Relaxed point defects in Ag2HgSnS4 (I-42m)

Each is one defect in a periodic cell, named by the atoms that it adds and removes. Nearby atoms may have rearranged, and its site needn't be the most stable one. Unless it was free, the lattice is the bulk crystal's, which may come from another functional.

S in place of one Ag atom (Ag11Hg6S25Sn6, charge +1), loosely relaxed in r2SCAN:
48
Lattice="2.877 -8.6309 -5.9733 2.877 8.6309 -5.9733 8.6309 -2.877 5.9733" pbc="T T T"
Ag 5.775 -2.656 -8.925
S 4.378 -4.306 -7.54
S 7.16 -1.281 -7.342
S 4.511 1.381 -7.244
Hg 3.177 -2.413 -6.246
Sn 5.831 -5.56 -6.081
Sn 11.366 -0.155 -6.125
Hg 8.681 -2.869 -5.977
Hg 2.97 2.873 -5.891
Sn 5.838 0.038 -5.786
Hg 8.558 2.915 -5.756
Sn 5.756 5.761 -5.826
S 4.108 -6.97 -4.866
S 12.792 -4.353 -4.494
S 7.098 -4.313 -4.465
S 4.493 -1.428 -4.377
S 10.223 -1.436 -4.442
S 4.344 4.453 -4.366
S 7.215 1.308 -4.268
S 2.795 -5.744 -3.807
Ag 8.54 5.659 -3.176
Ag 5.446 -8.363 -3.067
Ag 8.514 -5.832 -3.012
Ag 2.938 0.031 -3.016
Ag 5.716 2.865 -2.964
Ag 11.648 -2.812 -2.764
Ag 8.746 -0.146 -2.829
Ag 5.666 -3.062 -2.748
S 9.93 -10.066 -1.61
S 9.911 -4.246 -1.522
S 1.608 -1.573 -1.495
S 7.269 4.226 -1.458
S 7.152 -7.242 -1.425
S 7.227 -1.574 -1.377
S 4.226 1.5 -1.4
S 10.075 1.496 -1.419
S 4.164 -4.325 -1.235
Hg 11.24 5.381 -0.352
Sn 8.619 2.835 -0.001
Sn 8.645 -2.896 0.072
Hg 5.76 -0.051 0.09
S 10.207 -7.373 1.05
S 10.016 -1.514 1.501
S 7.25 1.509 1.489
S 7.412 -4.362 1.567
S 4.111 -1.36 1.59
Ag 8.86 -5.975 2.949
Ag 8.621 -0.001 2.987

S in place of one Hg atom (Ag12Hg5S25Sn6, charge +1, atomic moments summing to 0.8 μB), loosely relaxed in r2SCAN:
48
Lattice="2.877 -8.6309 -5.9733 2.877 8.6309 -5.9733 8.6309 -2.877 5.9733" pbc="T T T"
Ag 6.177 -3.001 -8.577
S 4.399 -4.316 -7.466
S 7.237 -1.143 -7.411
S 4.452 1.514 -7.342
Hg 8.599 -2.852 -6.005
Hg 2.907 -2.815 -5.985
Sn 5.694 -5.7 -5.916
Sn 5.742 0.043 -5.906
Hg 8.608 2.811 -5.922
Sn 5.858 5.687 -5.824
S 13.361 -4.369 -5.06
S 4.235 -7.057 -4.613
S 10.232 -1.446 -4.589
S 7.139 -4.322 -4.514
S 4.344 -1.319 -4.461
S 7.13 1.345 -4.406
S 4.366 4.372 -4.448
Ag 5.721 -8.349 -3.173
Ag 11.318 2.634 -3.248
Ag 8.622 -0.236 -3.073
Ag 8.613 -5.75 -3.026
Ag 2.977 -5.725 -2.962
Ag 5.762 -2.836 -2.99
Ag 5.648 2.775 -2.943
Ag 8.625 5.825 -2.891
Ag 2.744 -0.083 -2.825
Ag 11.181 -2.395 -2.527
S 1.476 -1.932 -1.55
S 9.955 1.349 -1.571
S 7.198 4.232 -1.554
S 9.957 -9.898 -1.508
S 7.236 -7.184 -1.458
S 4.312 -4.222 -1.404
S 9.933 -4.227 -1.425
S 7.215 -1.496 -1.376
S 4.15 1.473 -1.387
S 11.482 5.054 -0.656
Sn 8.677 2.889 -0.202
Sn 8.644 -8.591 -0.057
Sn 8.578 -2.872 0.084
Hg 11.406 0.014 0.095
Hg 5.789 0.103 0.064
S 10.087 -7.298 1.426
S 7.38 1.65 1.439
S 7.173 -4.217 1.538
S 9.968 -1.527 1.565
S 4.24 -1.431 1.556
Ag 8.591 0.058 3.024

S in place of one Sn atom (Ag12Hg6S25Sn5, charge +2), loosely relaxed in r2SCAN:
48
Lattice="2.877 -8.6309 -5.9733 2.877 8.6309 -5.9733 8.6309 -2.877 5.9733" pbc="T T T"
Ag 8.59 -0.015 -9.005
Ag 5.794 -2.736 -8.833
S 4.391 -4.329 -7.444
S 4.736 1.244 -7.353
S 7.122 -1.145 -7.279
S 5.875 0.045 -6.221
Sn 5.777 -5.707 -5.997
Hg 3.008 -2.792 -5.856
Hg 8.906 -3.146 -5.647
S 6.998 1.208 -4.802
S 4.4 -7.119 -4.564
S 12.884 -4.394 -4.55
S 4.373 4.436 -4.464
S 7.085 -4.377 -4.423
S 10.232 -1.39 -4.425
S 4.324 -1.262 -4.419
Ag 2.89 -5.747 -3.055
Ag 8.467 -0.051 -3.128
Ag 5.74 2.714 -3.147
Ag 5.561 -2.808 -3.028
Ag 11.453 2.802 -3.023
Ag 8.622 5.728 -2.985
Ag 8.659 -5.779 -2.919
Ag 2.887 -0.071 -2.87
Ag 11.663 -2.88 -2.826
S 9.886 1.455 -1.554
S 7.183 4.187 -1.553
S 9.999 -10.001 -1.524
S 7.244 -7.323 -1.489
S 4.2 -4.267 -1.477
S 10.038 -4.252 -1.462
S 1.429 -1.552 -1.509
S 7.198 -1.538 -1.486
S 4.253 1.516 -1.458
Hg 5.825 -5.716 -0.084
Sn 8.601 2.893 -0.054
Hg 11.483 -11.474 -0.026
Sn 8.663 -8.66 -0.02
Sn 8.627 -2.87 -0.046
Sn 2.848 -2.846 -0.023
Hg 5.772 0.006 0.029
Hg 11.179 0.317 0.311
S 9.998 -7.276 1.446
S 7.254 -4.25 1.435
S 10.018 -1.559 1.487
S 4.223 -1.521 1.468
S 7.274 1.534 1.462
Ag 8.661 0.022 2.97

S in place of one Sn atom (Ag12Hg6S25Sn5, charge +1, atomic moments summing to 0.7 μB), loosely relaxed in r2SCAN:
48
Lattice="2.877 -8.6309 -5.9733 2.877 8.6309 -5.9733 8.6309 -2.877 5.9733" pbc="T T T"
Ag 5.775 -2.857 -8.958
S 7.173 -1.272 -7.513
S 4.746 0.999 -7.53
S 4.358 -4.303 -7.417
S 5.868 -0.149 -6.384
Sn 5.76 -5.688 -6.001
Hg 8.662 -2.916 -5.824
Hg 8.611 2.797 -5.801
Hg 2.96 -2.832 -5.749
S 4.425 -7.112 -4.558
S 12.896 -4.405 -4.564
S 7.065 -4.336 -4.451
S 10.21 -1.408 -4.475
S 7.173 1.251 -4.534
S 4.452 4.373 -4.462
S 4.211 -1.235 -4.367
Ag 5.488 -2.833 -3.082
Ag 5.876 2.712 -3.086
Ag 11.494 2.812 -3.066
Ag 5.86 -8.56 -3.041
Ag 2.96 -5.767 -2.954
Ag 8.64 -5.706 -2.957
Ag 8.592 -0.055 -2.997
Ag 11.526 -2.991 -2.949
Ag 2.774 0.03 -2.82
S 10.01 -9.993 -1.512
S 1.431 -1.581 -1.472
S 7.193 -1.564 -1.511
S 9.912 1.531 -1.505
S 4.25 1.571 -1.475
S 7.166 4.28 -1.524
S 7.28 -7.242 -1.446
S 4.27 -4.302 -1.413
S 10.026 -4.263 -1.414
Hg 5.772 0.009 -0.052
Hg 11.511 -11.452 -0.025
Sn 8.646 -8.65 -0.025
Sn 2.888 -2.875 -0.034
Sn 8.609 -2.861 -0.041
Sn 8.545 2.942 -0.049
Hg 11.177 0.375 0.351
S 4.257 -1.509 1.427
S 7.229 1.551 1.439
S 10.018 -7.357 1.495
S 7.29 -4.222 1.464
S 9.994 -1.515 1.48
Ag 5.755 -2.872 2.973
Ag 8.635 0.072 2.966

Ag in place of one S atom (Ag13Hg6S23Sn6, charge +1), loosely relaxed in r2SCAN:
48
Lattice="2.877 -8.6309 -5.9733 2.877 8.6309 -5.9733 8.6309 -2.877 5.9733" pbc="T T T"
Ag 5.792 -2.824 -9.122
Ag 5.409 3.187 -8.652
Ag 8.876 -0.366 -8.637
S 4.574 -4.336 -7.493
S 7.048 -1.426 -7.396
S 4.348 1.326 -7.429
Hg 3.163 -2.697 -6.25
Hg 8.527 -3.015 -5.922
Sn 11.357 -0.014 -5.949
Sn 5.795 0.051 -5.943
Hg 8.615 2.899 -5.925
Sn 5.621 -5.951 -5.814
Ag 3.047 -6.452 -5.419
S 4.413 4.411 -4.589
S 7.1 -4.485 -4.481
S 12.755 -4.344 -4.474
S 10 -1.354 -4.495
S 4.386 -1.287 -4.489
S 7.14 1.411 -4.465
Ag 8.684 -5.806 -3.063
Ag 5.796 -2.865 -3.122
Ag 11.363 -2.823 -2.955
Ag 2.987 0.258 -3.02
Ag 5.806 3.02 -2.993
Ag 8.581 0.025 -2.862
S 1.693 -1.485 -1.609
S 7.251 -7.21 -1.483
S 9.946 -4.278 -1.458
S 4.327 -4.197 -1.487
S 7.224 -1.569 -1.451
S 10.045 1.571 -1.475
S 4.31 1.663 -1.464
S 7.313 4.33 -1.457
S 9.955 -10.043 -1.358
Hg 5.788 0.12 -0.156
Hg 11.426 5.16 -0.207
Sn 2.953 -2.865 -0.01
Sn 8.629 -2.876 0.03
Hg 11.455 -0.022 0.016
Sn 8.583 2.852 -0.019
S 10.104 -7.314 1.291
S 4.253 -1.384 1.398
S 7.318 -4.297 1.512
S 9.937 -1.449 1.493
S 7.329 1.435 1.466
Ag 5.737 -2.846 2.849
Ag 8.786 -5.836 2.932
Ag 8.667 0.018 3.201

Ag in place of one S atom (Ag13Hg6S23Sn6, charge +3), loosely relaxed in r2SCAN:
48
Lattice="2.877 -8.6309 -5.9733 2.877 8.6309 -5.9733 8.6309 -2.877 5.9733" pbc="T T T"
Ag 5.786 -2.662 -9.188
Ag 8.863 -0.486 -8.508
Ag 5.295 3.243 -8.502
S 4.551 -4.176 -7.514
S 4.307 1.283 -7.387
S 6.99 -1.519 -7.348
Ag 3.217 -5.972 -6.249
Sn 5.96 -5.614 -6.091
Hg 2.93 -2.491 -5.989
Hg 8.661 -2.919 -5.906
Sn 5.756 0.02 -5.915
Sn 11.364 -0.029 -5.924
Hg 8.561 2.931 -5.875
Sn 5.747 5.773 -5.915
S 12.718 -4.337 -4.556
S 7.169 1.313 -4.453
S 4.356 4.381 -4.508
S 7.166 -4.427 -4.422
S 4.456 -1.379 -4.395
S 10.06 -1.398 -4.434
Ag 5.838 2.919 -3.078
Ag 5.834 -2.92 -2.953
Ag 8.579 -5.87 -2.924
Ag 11.414 -2.898 -2.924
Ag 3.021 0.099 -2.925
Ag 8.657 -0.001 -2.844
S 9.932 -9.941 -1.528
S 9.889 -4.289 -1.484
S 1.596 -1.483 -1.526
S 4.399 1.574 -1.483
S 10.055 1.561 -1.48
S 7.236 4.271 -1.484
S 7.163 -7.268 -1.414
S 4.26 -4.198 -1.419
S 7.257 -1.541 -1.416
Hg 11.149 5.305 -0.453
Hg 5.801 -0.05 0.037
Hg 11.424 -0.02 0.026
Sn 8.557 2.816 -0.049
Sn 8.609 -2.898 0.063
S 10.197 -7.424 1.302
S 7.359 -4.373 1.533
S 10.031 -1.574 1.516
S 4.228 -1.462 1.497
S 7.223 1.51 1.474
Ag 8.825 0.176 2.838
Ag 8.882 -5.919 2.918
Ag 5.76 -2.983 2.884

Ag in place of one S atom (Ag13Hg6S23Sn6, charge -1), loosely relaxed in r2SCAN:
48
Lattice="2.877 -8.6309 -5.9733 2.877 8.6309 -5.9733 8.6309 -2.877 5.9733" pbc="T T T"
Hg 6.778 -0.107 -10.53
Ag 5.83 -2.639 -9.28
Ag 8.893 -0.417 -8.701
Ag 5.332 3.098 -8.696
S 4.558 -4.209 -7.734
S 4.259 1.276 -7.408
S 7.078 -1.483 -7.306
Hg 3.143 -2.7 -6.337
Sn 11.394 0.023 -6.051
Sn 5.569 -5.771 -5.973
Sn 5.762 0.021 -5.958
Hg 8.716 -2.96 -5.851
Hg 8.587 2.898 -5.946
Ag 3 -6.381 -5.468
S 12.776 -4.269 -4.695
S 7.139 -4.422 -4.568
S 4.434 4.378 -4.598
S 4.318 -1.309 -4.517
S 10.081 -1.252 -4.477
S 7.108 1.392 -4.488
Ag 5.737 -2.911 -3.171
Ag 8.63 -5.839 -3.127
Ag 11.41 -2.96 -3.083
Ag 5.75 2.961 -2.969
Ag 2.779 0.016 -2.927
Ag 8.509 -0.011 -2.862
S 4.197 1.593 -1.559
S 7.181 -7.203 -1.53
S 4.288 -4.293 -1.549
S 9.894 -4.267 -1.515
S 7.147 -1.595 -1.466
S 9.979 1.519 -1.508
S 7.277 4.303 -1.519
S 9.978 -10.002 -1.376
S 1.481 -1.506 -1.416
Sn 2.909 -2.878 -0.114
Hg 5.659 0.122 -0.143
Sn 8.587 -2.886 -0.005
Hg 11.41 0.031 0.045
Sn 8.602 2.896 -0.03
S 10.101 -7.268 1.256
S 4.343 -1.57 1.382
S 7.266 1.418 1.375
S 7.345 -4.366 1.476
S 9.913 -1.5 1.479
Ag 5.907 -2.899 2.949
Ag 8.832 -5.862 3.001
Ag 8.59 0.056 3.135

Ag in place of one S atom (Ag13Hg6S23Sn6, charge -3), loosely relaxed in r2SCAN:
48
Lattice="2.877 -8.6309 -5.9733 2.877 8.6309 -5.9733 8.6309 -2.877 5.9733" pbc="T T T"
Hg 6.221 0.38 -10.672
Ag 5.711 -2.872 -9.209
Ag 5.256 2.619 -9.059
Ag 8.638 -0.617 -8.858
S 4.454 -4.399 -7.579
S 6.944 -1.544 -7.33
S 4.121 1.218 -7.328
Sn 5.771 -5.868 -5.984
Hg 3.07 -2.98 -6.029
Hg 8.946 -2.792 -5.96
Sn 5.686 -0.01 -5.954
Hg 2.826 2.994 -5.803
S 7.332 -4.262 -4.762
S 4.45 4.503 -4.688
S 12.725 -4.403 -4.604
S 7.131 1.337 -4.563
S 10.235 -1.179 -4.524
S 4.312 -1.342 -4.438
Ag 5.125 -6.566 -3.385
Ag 5.738 -3.069 -3.164
Ag 5.808 3.061 -3.154
Ag 8.476 -5.811 -3.131
Ag 11.304 -3.019 -3.078
Ag 8.541 -0.058 -2.941
Ag 2.693 -0.072 -2.85
S 4.343 -4.737 -1.867
S 4.327 1.589 -1.717
S 7.176 -7.375 -1.594
S 7.377 4.29 -1.626
S 9.909 -4.39 -1.463
S 7.15 -1.621 -1.524
S 9.984 1.485 -1.539
S 10.263 -10.143 -1.205
S 1.058 -1.008 -1.214
Sn 2.812 -2.706 -0.53
Sn 8.771 -8.59 -0.153
Sn 8.586 -2.917 -0.078
Hg 5.555 0.067 -0.102
Sn 8.583 2.84 -0.081
Hg 5.774 -5.7 -0.042
S 7.243 -4.261 1.441
S 4.286 -1.569 1.361
S 9.913 -1.54 1.409
S 7.221 1.416 1.36
S 9.985 -7.135 1.453
Ag 5.962 -2.576 3.005
Ag 8.501 -0.062 3.04
Ag 8.767 -5.557 3.141

Ag in place of one S atom (Ag13Hg6S23Sn6, charge +2, atomic moments summing to 0.7 μB), loosely relaxed in r2SCAN:
48
Lattice="2.877 -8.6309 -5.9733 2.877 8.6309 -5.9733 8.6309 -2.877 5.9733" pbc="T T T"
Ag 5.809 -2.725 -9.118
Ag 8.895 -0.444 -8.556
Ag 5.324 3.233 -8.58
S 4.572 -4.223 -7.502
S 4.32 1.308 -7.407
S 7.03 -1.461 -7.349
Hg 3.077 -2.609 -6.14
Ag 3.145 -6.244 -5.943
Sn 5.779 -5.816 -5.91
Hg 8.599 -2.97 -5.879
Sn 11.354 -0.011 -5.942
Sn 5.764 0.053 -5.913
Hg 8.58 2.939 -5.909
S 12.745 -4.345 -4.512
S 10.036 -1.365 -4.458
S 7.16 1.38 -4.461
S 4.374 4.404 -4.547
S 7.152 -4.46 -4.441
S 4.404 -1.315 -4.434
Ag 5.794 -2.894 -3.065
Ag 8.657 -5.863 -2.991
Ag 5.832 3 -3.034
Ag 11.38 -2.868 -2.947
Ag 2.998 0.191 -2.941
Ag 8.597 0.007 -2.849
S 1.626 -1.484 -1.575
S 9.909 -9.992 -1.485
S 7.198 -7.23 -1.451
S 9.92 -4.284 -1.463
S 4.278 -4.195 -1.461
S 4.384 1.631 -1.472
S 10.045 1.556 -1.484
S 7.282 4.305 -1.456
S 7.239 -1.58 -1.437
Hg 11.249 5.251 -0.357
Hg 5.813 0.035 -0.083
Sn 2.902 -2.853 0.018
Hg 11.428 -0.027 0.022
Sn 8.576 2.823 -0.028
Sn 8.631 -2.888 0.054
S 10.17 -7.373 1.272
S 4.239 -1.419 1.438
S 7.353 -4.346 1.521
S 9.977 -1.502 1.523
S 7.297 1.449 1.478
Ag 5.718 -2.947 2.829
Ag 8.848 -5.908 2.918
Ag 8.75 0.102 3.105

Ag in place of one S atom (Ag13Hg6S23Sn6, charge -2, atomic moments summing to 0.6 μB), relaxed in r2SCAN:
48
Lattice="2.877 -8.6309 -5.9733 2.877 8.6309 -5.9733 8.6309 -2.877 5.9733" pbc="T T T"
Hg 6.231 0.459 -10.455
Ag 5.713 -2.826 -9.175
Ag 8.655 -0.394 -8.885
Ag 5.292 2.85 -8.856
S 4.439 -4.397 -7.623
S 7.02 -1.515 -7.37
S 4.165 1.22 -7.36
Hg 3.045 -2.94 -6.113
Sn 5.679 -5.857 -5.988
Hg 8.927 -2.827 -5.989
Sn 5.715 -0.038 -5.974
Hg 8.616 2.85 -5.984
S 7.3 -4.292 -4.777
S 12.823 -4.36 -4.67
S 4.399 4.378 -4.6
S 4.348 -1.388 -4.489
S 10.212 -1.215 -4.522
S 7.084 1.355 -4.54
Ag 5.161 -6.296 -3.314
Ag 8.537 -5.797 -3.175
Ag 5.748 -3.129 -3.182
Ag 11.377 -3.027 -3.119
Ag 2.716 -0.123 -2.964
Ag 8.538 -0.046 -2.97
Ag 5.75 2.957 -2.993
S 4.21 1.507 -1.67
S 7.186 -7.299 -1.595
S 4.185 -4.379 -1.598
S 7.165 -1.637 -1.558
S 9.982 1.485 -1.555
S 7.369 4.274 -1.622
S 9.931 -4.362 -1.508
S 10.168 -10.156 -1.31
S 1.282 -1.331 -1.318
Sn 8.746 -8.635 -0.153
Sn 2.779 -2.812 -0.195
Hg 5.685 0.076 -0.202
Sn 8.591 -2.932 -0.087
Sn 8.62 2.862 -0.074
Hg 11.386 0.048 0.077
S 4.251 -1.514 1.332
S 7.247 1.417 1.346
S 10.03 -7.19 1.387
S 7.236 -4.271 1.424
S 9.901 -1.561 1.423
Ag 5.895 -2.648 2.924
Ag 8.733 -5.678 3.005
Ag 8.5 -0.061 3.042

Ag in place of one Sn atom (Ag13Hg6S24Sn5, charge -3), relaxed in r2SCAN:
48
Lattice="2.877 -8.6309 -5.9733 2.877 8.6309 -5.9733 8.6309 -2.877 5.9733" pbc="T T T"
Hg 5.741 -0.008 -11.852
Ag 5.727 -2.919 -8.908
Ag 8.647 -0.019 -8.935
S 7.086 -1.36 -7.583
S 4.38 1.361 -7.595
S 4.316 -4.403 -7.404
Hg 8.509 -2.713 -6.195
Hg 3.06 2.773 -6.153
Sn 5.746 -5.73 -5.98
Sn 11.461 -0.01 -5.979
Sn 5.761 5.734 -5.97
Ag 5.76 0.045 -5.944
Hg 8.505 2.779 -5.769
Hg 2.952 -2.767 -5.741
S 7.177 -4.399 -4.561
S 10.126 -1.439 -4.565
S 4.398 -7.095 -4.491
S 12.841 -4.409 -4.472
S 4.354 4.395 -4.534
S 4.38 -1.375 -4.394
S 7.153 1.373 -4.351
Ag 5.783 -2.902 -3.061
Ag 8.619 -5.767 -2.991
Ag 2.843 -0.022 -3.019
Ag 8.707 -0.007 -3.017
Ag 5.742 2.903 -3.021
Ag 11.501 2.858 -2.994
Ag 8.617 5.721 -2.992
Ag 2.885 -5.693 -2.923
Ag 11.453 -2.887 -2.934
S 7.301 -1.529 -1.497
S 4.215 1.52 -1.481
S 9.984 -10.022 -1.445
S 7.249 -7.234 -1.446
S 9.978 -4.296 -1.433
S 4.312 -4.226 -1.422
S 1.48 -1.504 -1.419
S 10.013 1.517 -1.423
S 7.258 4.24 -1.438
Hg 5.769 -0.012 -0.088
Sn 8.678 -2.85 0.002
Sn 8.634 2.883 -0.015
S 9.969 -7.293 1.433
S 4.276 -1.494 1.427
S 10.021 -1.448 1.441
S 7.254 1.495 1.434
S 7.307 -4.207 1.453
Ag 8.613 -0.024 2.987

Ag in place of one Sn atom (Ag13Hg6S24Sn5, charge -2, atomic moments summing to 0.8 μB), relaxed in r2SCAN:
48
Lattice="2.877 -8.6309 -5.9733 2.877 8.6309 -5.9733 8.6309 -2.877 5.9733" pbc="T T T"
Hg 5.745 0.007 -11.863
Ag 5.748 -2.92 -8.932
Ag 8.655 -0.014 -8.937
Ag 5.759 2.918 -8.908
S 7.068 -1.336 -7.582
S 4.408 1.322 -7.58
S 4.321 -4.39 -7.411
Hg 8.504 -2.72 -6.169
Hg 3.044 2.755 -6.145
Sn 5.747 -5.725 -5.988
Ag 5.775 0.035 -5.954
Sn 11.476 -0.004 -5.976
Sn 5.755 5.741 -5.962
Hg 2.945 -2.771 -5.76
Hg 8.546 2.796 -5.786
S 7.162 -4.378 -4.559
S 10.113 -1.421 -4.553
S 4.408 -7.094 -4.494
S 12.845 -4.414 -4.483
S 4.36 4.371 -4.517
S 4.381 -1.37 -4.405
S 7.155 1.376 -4.378
Ag 8.616 -5.747 -2.999
Ag 5.76 -2.902 -3.042
Ag 11.459 -2.871 -2.966
Ag 2.842 -0.031 -3.011
Ag 8.693 0.008 -3.018
Ag 5.759 2.888 -3.022
Ag 11.493 2.864 -2.994
Ag 8.62 5.724 -2.984
S 7.285 -1.522 -1.495
S 4.216 1.517 -1.485
S 9.986 -10.017 -1.446
S 7.255 -7.23 -1.441
S 9.988 -4.285 -1.441
S 4.288 -4.239 -1.41
S 1.473 -1.514 -1.415
S 10.019 1.5 -1.419
S 7.243 4.244 -1.436
Hg 5.759 -0.009 -0.076
Sn 8.67 -2.853 -0.008
Sn 8.623 2.869 -0.003
S 4.267 -1.497 1.446
S 10.03 -1.464 1.439
S 7.245 1.489 1.448
S 9.977 -7.292 1.454
S 7.303 -4.203 1.459
Ag 8.627 -0.025 2.98

Hg in place of one S atom (Ag12Hg7S23Sn6, charge +2), relaxed in r2SCAN:
48
Lattice="2.877 -8.6309 -5.9733 2.877 8.6309 -5.9733 8.6309 -2.877 5.9733" pbc="T T T"
Ag 5.708 -2.907 -9.059
Ag 8.832 -0.335 -8.605
Ag 5.48 3.091 -8.596
S 4.356 -4.353 -7.457
S 7.028 -1.483 -7.412
S 4.333 1.277 -7.434
Sn 5.898 -5.611 -6.134
Hg 8.719 -2.852 -5.951
Hg 2.904 -2.767 -5.956
Sn 5.761 -0.007 -5.947
Sn 11.531 -0.021 -5.941
Hg 8.64 2.886 -5.931
S 7.151 -4.383 -4.504
S 12.802 -4.397 -4.509
S 4.398 -1.359 -4.47
S 10.142 -1.351 -4.472
S 7.17 1.334 -4.516
S 4.383 4.381 -4.546
Hg 4.302 -7.203 -4.31
Ag 5.861 2.933 -3.087
Ag 8.614 -5.762 -2.996
Ag 5.806 -2.87 -3.028
Ag 11.416 -2.93 -2.964
Ag 2.93 0.095 -3.007
Ag 8.651 0.016 -2.914
S 10.002 -9.975 -1.515
S 1.554 -1.477 -1.54
S 7.257 -1.523 -1.477
S 4.33 1.571 -1.537
S 10.042 1.563 -1.499
S 7.269 4.274 -1.489
S 7.296 -7.259 -1.43
S 9.945 -4.287 -1.448
S 4.298 -4.184 -1.441
Hg 11.19 5.414 -0.353
Sn 2.86 -2.852 -0.003
Sn 8.612 -2.879 0.009
Hg 5.82 0.025 -0.047
Hg 11.453 0.006 -0.011
Sn 8.587 2.837 -0.04
S 10.122 -7.323 1.437
S 4.185 -1.381 1.406
S 7.25 -4.234 1.497
S 9.999 -1.51 1.452
S 7.249 1.505 1.464
Ag 8.71 -5.779 2.875
Ag 5.68 -2.794 2.891
Ag 8.669 0.028 2.944

Hg in place of one S atom (Ag12Hg7S23Sn6, charge -2), loosely relaxed in r2SCAN:
48
Lattice="2.877 -8.6309 -5.9733 2.877 8.6309 -5.9733 8.6309 -2.877 5.9733" pbc="T T T"
Ag 5.647 -2.788 -9.178
Ag 8.938 -0.641 -8.577
Ag 5.1 3.123 -8.602
S 4.461 -4.404 -7.626
S 6.986 -1.543 -7.364
S 4.126 1.227 -7.385
Hg 3.161 -2.866 -6.169
Sn 5.73 0.015 -6.015
Sn 5.619 -5.941 -5.928
Hg 8.842 -2.841 -5.815
Hg 3.309 -8.186 -5.231
S 12.758 -4.367 -4.673
S 7.222 -4.332 -4.691
S 7.134 1.426 -4.653
S 4.388 4.462 -4.616
S 4.362 -1.311 -4.509
S 10.248 -1.196 -4.478
Ag 5.722 -3.051 -3.168
Hg 4.687 -6.831 -3.081
Ag 8.534 -5.796 -3.146
Ag 11.335 -3.086 -3.09
Ag 5.803 2.987 -3.121
Ag 2.759 -0.019 -2.968
Ag 8.51 0.031 -3.021
S 4.247 1.604 -1.723
S 7.202 -1.603 -1.588
S 9.953 1.517 -1.564
S 7.278 4.3 -1.574
S 7.4 -7.367 -1.488
S 9.911 -4.37 -1.462
S 4.096 -4.108 -1.523
S 1.257 -1.388 -1.499
S 10.068 -10.177 -1.432
Hg 5.74 0.167 -0.35
Hg 5.743 -5.74 -0.287
Sn 8.847 -8.666 -0.061
Sn 8.588 -2.9 -0.073
Sn 2.728 -2.671 -0.145
Sn 8.563 2.871 -0.082
Hg 11.385 0.095 0.051
S 4.214 -1.352 1.261
S 7.22 1.411 1.335
S 10.128 -7.161 1.35
S 7.144 -4.241 1.352
S 9.9 -1.51 1.417
Ag 8.621 -5.708 2.853
Ag 5.702 -2.682 2.861
Ag 8.507 -0.016 3.046

Hg in place of one S atom (Ag12Hg7S23Sn6, charge -4), loosely relaxed in r2SCAN:
48
Lattice="2.877 -8.6309 -5.9733 2.877 8.6309 -5.9733 8.6309 -2.877 5.9733" pbc="T T T"
Ag 5.66 -2.846 -9.05
Ag 9.173 -0.67 -8.691
Ag 5.133 3.266 -8.648
S 4.425 -4.442 -7.497
S 7.365 -1.843 -7.544
S 3.831 1.534 -7.522
Sn 5.918 0.173 -6.414
Hg 8.539 2.807 -6.058
Hg 3.269 -2.757 -6.049
Sn 5.541 -5.99 -5.756
Hg 8.699 -3.005 -5.81
Hg 3.294 -8.281 -5.458
S 12.811 -4.417 -4.585
S 4.482 -1.164 -4.598
S 4.387 4.444 -4.604
S 7.169 -4.42 -4.478
S 10.2 -1.301 -4.545
S 7.186 1.469 -4.445
Ag 5.7 -2.85 -3.185
Ag 11.414 -3.044 -3.064
Ag 5.738 2.968 -3.067
Hg 4.426 -7.168 -3.041
Ag 8.645 -5.819 -3.041
Ag 2.895 -0.026 -2.984
Ag 8.651 0.016 -3.044
S 4.21 -4.185 -1.564
S 7.298 -1.566 -1.566
S 4.217 1.626 -1.577
S 7.331 -7.334 -1.492
S 1.397 -1.472 -1.545
S 9.966 1.562 -1.503
S 7.287 4.24 -1.494
S 10.009 -10.146 -1.431
S 9.966 -4.334 -1.426
Hg 5.775 0.137 -0.345
Sn 2.801 -2.807 -0.155
Sn 8.74 -8.67 -0.053
Sn 8.632 -2.891 -0.033
Sn 8.595 2.869 -0.025
Hg 11.331 0.074 0.116
S 4.368 -1.508 1.183
S 10.076 -7.138 1.269
S 7.205 -4.245 1.377
S 7.23 1.404 1.376
S 9.872 -1.522 1.536
Ag 8.64 -5.767 2.879
Ag 5.699 -2.816 2.938
Ag 8.492 0.029 3.113

Hg in place of one S atom (Ag12Hg7S23Sn6, charge +1, atomic moments summing to 0.7 μB), relaxed in r2SCAN:
48
Lattice="2.877 -8.6309 -5.9733 2.877 8.6309 -5.9733 8.6309 -2.877 5.9733" pbc="T T T"
Ag 5.753 -2.869 -9.073
Ag 8.872 -0.337 -8.582
Ag 5.463 3.097 -8.582
S 4.435 -4.335 -7.49
S 7.046 -1.466 -7.389
S 4.305 1.286 -7.397
Sn 5.755 -5.765 -5.985
Hg 2.993 -2.821 -6.042
Hg 8.699 -2.892 -5.927
Sn 5.761 -0.004 -5.939
S 4.398 4.398 -4.562
S 7.171 -4.375 -4.533
S 12.778 -4.419 -4.51
S 4.384 -1.35 -4.473
S 10.157 -1.338 -4.487
S 7.179 1.35 -4.522
Hg 4.092 -7.447 -4.181
Ag 5.816 -2.885 -3.07
Ag 5.865 2.96 -3.084
Ag 8.631 -5.749 -3.038
Ag 11.413 -2.93 -2.967
Ag 2.943 0.106 -2.982
Ag 8.644 -0.001 -2.919
S 4.326 1.628 -1.569
S 10.009 -9.961 -1.513
S 4.302 -4.174 -1.455
S 1.541 -1.471 -1.541
S 7.251 -1.53 -1.474
S 10.039 1.56 -1.502
S 7.303 4.299 -1.503
S 7.33 -7.241 -1.437
S 9.955 -4.292 -1.434
Hg 11.197 5.441 -0.306
Hg 5.765 0.093 -0.15
Sn 8.676 -8.634 0.04
Hg 5.768 -5.746 0.019
Sn 8.623 -2.872 0.007
Sn 2.873 -2.832 -0.014
Hg 11.437 0.013 0.013
Sn 8.572 2.832 -0.047
S 10.14 -7.296 1.433
S 4.199 -1.364 1.387
S 7.248 1.472 1.44
S 7.252 -4.229 1.487
S 9.987 -1.507 1.474
Ag 8.708 -5.776 2.869
Ag 5.7 -2.765 2.873
Ag 8.688 0.064 2.983
